Relaxed structures: I4/mmm In(001) on P4/mmm CoPt(101)

6 cells of In(001) on 5 of CoPt(101), with [110] along [10-1]; the film is strained by −2.2% and −4.8% in the plane and +7.5% along its normal. The learned potential PET-MAD placed the film on the substrate, for up to three pairs of terminations. DFT then relaxed up to 6 Å on each side of the interface, with the rest of the substrate held and the rest of the film rigid, and the same atoms of each slab alone.

The interface (Co30In30Pt30), relaxed in r2SCAN+rVV10:
90
Lattice="0 4.573 0 -13.3594 0 0 0 0 36" pbc="T T F"
Co -10.687 1.34 6.505
Co -8.016 1.34 6.505
Co -5.344 1.34 6.505
Co -2.672 1.34 6.505
Co 0 1.34 6.505
Pt -12.023 3.627 6.505
Pt -9.352 3.627 6.505
Pt -6.68 3.627 6.505
Pt -4.008 3.627 6.505
Pt -1.336 3.627 6.505
Pt -12.023 0.615 8.673
Pt -9.352 0.615 8.673
Pt -6.68 0.615 8.673
Pt -4.008 0.615 8.673
Pt -1.336 0.615 8.673
Co -10.687 2.901 8.673
Co -8.016 2.901 8.673
Co -5.344 2.901 8.673
Co -2.672 2.901 8.673
Co 0 2.901 8.673
Pt -12.023 2.176 10.842
Pt -9.352 2.176 10.842
Pt -6.68 2.176 10.842
Pt -4.008 2.176 10.842
Pt -1.336 2.176 10.842
Co -10.687 4.463 10.842
Co -8.016 4.463 10.842
Co -5.344 4.463 10.842
Co -2.672 4.463 10.842
Co 0 4.463 10.842
Co -10.688 1.418 12.985
Co -8.01 1.419 12.984
Co -5.351 1.42 12.985
Co -2.671 1.418 12.985
Co 0 1.424 12.997
Pt -12.022 3.714 13.019
Pt -9.351 3.711 13.003
Pt -6.68 3.71 13.028
Pt -4.009 3.711 13.003
Pt -1.338 3.714 13.019
Pt -9.346 0.719 15.135
Pt -4.015 0.719 15.136
Pt -12.015 0.735 15.159
Pt -6.681 0.743 15.155
Pt -1.346 0.735 15.159
Co -10.673 2.997 15.198
Co -8.034 3.003 15.21
Co -5.327 3.003 15.21
Co -2.688 2.996 15.198
Co -0.001 3.006 15.189
Co -0.002 0.005 17.244
Co -10.659 4.499 17.27
Co -7.988 4.534 17.279
Co -5.376 4.535 17.279
Co -2.702 4.499 17.27
Pt -9.362 2.219 17.377
Pt -4 2.219 17.377
Pt -12.035 2.312 17.387
Pt -6.681 2.336 17.395
Pt -1.328 2.311 17.387
In -6.686 0.939 19.644
In -11.054 1.164 19.632
In -2.318 1.167 19.63
In -0.004 3.346 19.622
In -8.943 3.534 19.639
In -4.43 3.533 19.639
In -13.356 0.797 22.038
In -6.675 3.061 22.04
In -11.138 3.116 22.133
In -2.213 3.117 22.131
In -8.891 0.833 22.174
In -4.459 0.834 22.174
In -11.132 0.928 24.677
In -6.679 0.928 24.677
In -2.226 0.928 24.677
In -8.906 3.214 24.677
In -4.453 3.214 24.677
In 0 3.214 24.677
In -8.907 0.922 27.167
In -4.454 0.922 27.167
In 0 0.922 27.167
In -11.133 3.209 27.167
In -6.68 3.209 27.167
In -2.227 3.209 27.167
In -11.133 0.927 29.654
In -6.68 0.927 29.654
In -2.227 0.927 29.654
In -8.906 3.213 29.654
In -4.453 3.213 29.654
In 0 3.213 29.654

The strained slab of I4/mmm In(001) alone (In30), relaxed in r2SCAN+rVV10:
30
Lattice="0 4.573 0 -13.3594 0 0 0 0 23.04" pbc="T T F"
In -6.69 0.931 6.549
In -8.915 3.211 6.548
In -11.146 0.932 6.567
In -2.237 0.936 6.554
In -4.461 3.226 6.564
In -0.009 3.216 6.567
In -8.913 0.923 9.036
In -4.467 0.932 9.038
In -0.011 0.926 9.046
In -11.14 3.214 9.048
In -6.695 3.21 9.043
In -2.241 3.215 9.049
In -11.134 0.927 11.516
In -6.681 0.927 11.516
In -2.228 0.927 11.516
In -8.908 3.213 11.516
In -4.455 3.213 11.516
In -0.002 3.213 11.516
In -8.909 0.921 14.006
In -4.456 0.921 14.006
In -0.003 0.921 14.006
In -11.135 3.208 14.006
In -6.682 3.208 14.006
In -2.229 3.208 14.006
In -11.135 0.926 16.492
In -6.682 0.926 16.492
In -2.229 0.926 16.492
In -8.908 3.212 16.492
In -4.455 3.212 16.492
In -0.002 3.212 16.492
